Relaxed point defects in ScLu3S6 (R3)

Each is one defect in a periodic cell, named by the atoms that it adds and removes. Nearby atoms may have rearranged, and its site needn't be the most stable one. Unless it was free, the lattice is the bulk crystal's, which may come from another functional.

Sc in place of one S atom (Lu15S29Sc6, charge +5), loosely relaxed in r2SCAN:
50
Lattice="0 -7.6804 -6.0124 9.9772 -5.7603 0 -3.3257 -9.6005 6.0124" pbc="T T T"
Lu 6.715 -11.708 -5.472
S 4.299 -11.65 -4.358
S 8.039 -13.651 -4.303
S 0.963 -6.098 -4.259
S 0.993 -9.682 -4.197
Lu 6.637 -15.464 -3.045
Lu 3.394 -9.522 -3.026
Sc 0.069 -11.604 -2.677
Lu 3.568 -13.25 -2.544
Lu -0.013 -7.731 -2.412
Lu 6.687 -7.744 -2.39
S 8.813 -11.414 -1.355
S 2.116 -4.113 -1.367
S 5.787 -13.63 -1.254
S 9.107 -7.834 -1.349
S 5.608 -17.201 -1.242
S -0.795 -13.571 -1.208
S 2.169 -11.424 -1.203
S -1.151 -9.865 -1.215
S 5.376 -9.741 -1.223
S 2.338 -7.852 -1.185
S 5.575 -5.662 -1.249
Sc 6.656 -11.593 0.003
Sc 3.394 -5.838 -0.025
Sc 0.023 -0.119 0.001
Sc 3.549 -17.621 0.172
Lu 0.043 -3.967 0.175
Lu 6.621 -15.468 0.541
Sc 0.081 -11.52 0.462
Lu 3.37 -9.609 0.575
Lu -0.079 -15.407 0.746
S 4.265 -15.639 1.644
S 1.405 -17.338 1.655
S 7.633 -13.326 1.693
S 4.725 -11.563 1.743
S 4.321 -19.203 1.842
S 1.071 -13.323 1.839
S 7.889 -9.876 1.846
S 4.271 -7.51 1.846
S -1.937 -11.491 1.898
S 1.282 -5.745 1.897
S 1.16 -9.827 1.99
Lu -3.284 -13.51 2.863
Lu -0.162 -7.782 2.883
Lu 3.428 -13.522 2.981
Lu 6.636 -11.64 3.591
Lu 0.097 -11.588 3.81
S 5.455 -13.65 4.78
S 2.502 -11.727 4.795
S -0.924 -9.388 4.862

Sc in place of one S atom (Lu15S29Sc6, charge -1, atomic moments summing to 1.4 μB), loosely relaxed in r2SCAN:
50
Lattice="0 -7.6804 -6.0124 9.9772 -5.7603 0 -3.3257 -9.6005 6.0124" pbc="T T T"
Sc 0.015 -7.723 -5.982
Lu 6.643 -11.565 -5.479
S 7.992 -13.504 -4.286
S 4.326 -11.703 -4.263
S 1.036 -9.439 -4.28
Lu 3.375 -9.569 -3.051
Lu 6.722 -15.4 -3.035
Lu 0.024 -7.693 -2.463
Lu 6.654 -7.694 -2.494
Lu 3.359 -13.469 -2.436
S 5.651 -17.304 -1.28
S 5.746 -13.628 -1.299
S 8.91 -11.359 -1.28
S 2.348 -11.32 -1.293
S 2.048 -15.393 -1.215
Sc -1.787 -12.248 -1.168
S -1.159 -9.732 -1.23
S 5.449 -9.655 -1.238
S 2.373 -7.771 -1.24
S 9.006 -7.817 -1.242
S 5.531 -5.658 -1.227
S 2.072 -3.888 -1.249
Sc 3.356 -17.267 0.002
Sc 6.678 -11.577 0.034
Sc 3.33 -5.733 0.026
Sc 0.406 -11.34 0.248
Lu 6.583 -15.423 0.489
Lu -0.027 -15.286 0.486
Lu 3.408 -9.551 0.499
Lu 0.005 -3.878 0.502
S -1.955 -11.658 1.529
S 4.484 -11.718 1.515
S 7.724 -13.381 1.609
S 4.365 -19.043 1.71
S 1.31 -17.266 1.702
S 4.329 -15.564 1.748
S -2.342 -15.539 1.714
S 0.979 -13.276 1.83
S 4.405 -7.507 1.76
S 1.338 -5.767 1.761
S 1.151 -9.65 1.934
S 7.809 -9.948 2
Lu -3.316 -13.457 2.982
Lu 3.245 -13.518 3.01
Lu -0.064 -7.557 3.06
Lu 6.348 -11.86 3.252
Lu 0.031 -11.473 3.597
S -1.127 -9.394 4.742
S 5.316 -13.653 4.77
S 2.357 -11.667 4.786

Sc in place of one S atom (Lu15S29Sc6, charge -3), loosely relaxed in r2SCAN:
50
Lattice="0 -7.6804 -6.0124 9.9772 -5.7603 0 -3.3257 -9.6005 6.0124" pbc="T T T"
Sc 0.039 -7.706 -5.966
Lu 6.619 -11.583 -5.497
S 7.97 -13.514 -4.3
S 4.318 -11.692 -4.258
S 1.033 -9.453 -4.266
Lu 6.719 -15.394 -3.033
Lu 3.382 -9.562 -3.024
Lu 3.335 -13.479 -2.467
Lu -0.01 -7.693 -2.473
Lu 6.658 -7.713 -2.514
S 5.715 -13.629 -1.3
S 8.896 -11.351 -1.287
S 2.34 -11.33 -1.307
S 5.504 -5.657 -1.266
S 5.674 -17.318 -1.246
S 2.071 -15.395 -1.22
Sc -1.78 -12.256 -1.193
S -1.17 -9.729 -1.242
S 5.455 -9.64 -1.224
S 2.331 -7.785 -1.221
S 9.005 -7.805 -1.247
S 2.07 -3.886 -1.242
Sc 3.36 -17.253 0.012
Sc 3.328 -5.736 0.042
Sc 6.653 -11.579 0.056
Sc 0.393 -11.287 0.257
Lu 6.613 -15.427 0.479
Lu -0.036 -15.28 0.453
Lu 3.376 -9.58 0.494
Lu -0.003 -3.881 0.48
S -1.927 -11.66 1.515
S 4.518 -11.694 1.538
S 7.734 -13.372 1.594
S 4.359 -19.074 1.721
S 1.309 -17.25 1.691
S -2.32 -15.539 1.737
S 4.404 -7.512 1.742
S 4.358 -15.568 1.756
S 1.033 -13.266 1.768
S 1.298 -5.769 1.77
S 7.793 -9.94 2.009
S 1.155 -9.616 1.969
Lu 3.28 -13.513 3.018
Lu -3.291 -13.435 2.972
Lu -0.1 -7.553 3.108
Lu 6.378 -11.881 3.295
Lu 0.038 -11.49 3.533
S 5.321 -13.635 4.812
S 2.367 -11.663 4.78
S -1.107 -9.46 4.761

Sc in place of one S atom (Lu15S29Sc6, charge +2, atomic moments summing to 0.7 μB), relaxed in r2SCAN:
50
Lattice="0 -7.6804 -6.0124 9.9772 -5.7603 0 -3.3257 -9.6005 6.0124" pbc="T T T"
Lu 6.62 -11.575 -5.443
S 7.96 -13.546 -4.277
S 4.263 -11.738 -4.252
S 0.954 -9.602 -4.189
Lu 6.6 -15.396 -3.005
Lu 3.345 -9.626 -2.974
Sc -0.013 -11.585 -2.662
Lu 3.34 -13.49 -2.405
Lu -0.015 -7.688 -2.441
Lu 6.63 -7.718 -2.435
S 8.775 -11.373 -1.354
S 9.029 -7.791 -1.332
S 2.056 -4.043 -1.349
S 5.578 -17.16 -1.221
S 2.009 -15.428 -1.214
S 5.697 -13.584 -1.218
S 2.158 -11.413 -1.206
S -1.235 -9.76 -1.239
S 5.372 -9.713 -1.191
S 2.31 -7.83 -1.179
S 5.534 -5.615 -1.233
Sc 3.313 -17.308 0.01
Sc 3.344 -5.783 0.016
Sc 9.91 -5.804 0.017
Sc 6.642 -11.583 0.064
Lu -0.015 -3.899 0.241
Sc -0.011 -11.522 0.313
Lu 0.032 -15.438 0.582
Lu 6.59 -15.4 0.577
Lu 3.333 -9.621 0.578
S 4.294 -19.032 1.72
S 1.296 -17.363 1.746
S -2.337 -15.63 1.715
S 4.265 -15.566 1.742
S 7.684 -13.28 1.736
S 0.963 -13.303 1.814
S -2.031 -11.514 1.832
S 4.695 -11.539 1.794
S 4.3 -7.506 1.76
S 1.212 -5.699 1.841
S 1.043 -9.811 1.857
S 7.793 -9.829 1.85
Lu 6.619 -19.259 2.856
Lu 3.311 -13.458 3.009
Lu -0.005 -7.749 3.007
Lu 6.67 -11.615 3.625
Lu -0.022 -11.535 3.695
S 5.363 -13.566 4.803
S 2.353 -11.663 4.804
S -1.159 -9.374 4.797

Sc in place of one S atom (Lu15S29Sc6, charge +4, atomic moments summing to 0.7 μB), loosely relaxed in r2SCAN:
50
Lattice="0 -7.6804 -6.0124 9.9772 -5.7603 0 -3.3257 -9.6005 6.0124" pbc="T T T"
Lu 6.719 -11.708 -5.492
S 4.303 -11.638 -4.381
S 8.032 -13.646 -4.312
S 0.932 -6.073 -4.259
S 1.006 -9.632 -4.202
Lu 6.657 -15.458 -3.025
Lu 3.393 -9.532 -3.018
Lu 3.566 -13.237 -2.571
Sc 0.069 -11.6 -2.645
Lu -0.024 -7.753 -2.406
Lu 6.689 -7.738 -2.388
S 8.837 -11.419 -1.314
S 9.085 -7.844 -1.301
S 5.566 -5.657 -1.26
S 2.111 -4.078 -1.335
S 5.587 -17.2 -1.232
S -0.822 -13.62 -1.207
S 5.757 -13.629 -1.239
S 2.239 -11.401 -1.215
S -1.197 -9.821 -1.211
S 5.4 -9.735 -1.218
S 2.338 -7.846 -1.194
Sc 6.667 -11.595 0.009
Sc 3.38 -5.832 -0.034
Sc 0.035 -0.128 0.001
Sc 3.536 -17.627 0.188
Sc 0.075 -11.546 0.333
Lu 0.047 -3.966 0.271
Lu 6.636 -15.48 0.556
Lu 3.385 -9.617 0.577
Lu -0.11 -15.408 0.748
S 1.4 -17.326 1.669
S 4.281 -15.651 1.661
S 7.627 -13.331 1.709
S 1.092 -13.338 1.799
S 4.725 -11.562 1.757
S 4.312 -7.5 1.818
S 4.324 -19.215 1.851
S -1.943 -11.51 1.875
S 7.85 -9.883 1.851
S 1.136 -9.812 1.926
S 1.298 -5.78 1.896
Lu -3.274 -13.493 2.913
Lu -0.159 -7.788 2.897
Lu 3.419 -13.521 2.97
Lu 6.655 -11.628 3.615
Lu 0.104 -11.597 3.709
S 5.453 -13.655 4.773
S 2.497 -11.717 4.782
S -0.908 -9.429 4.87
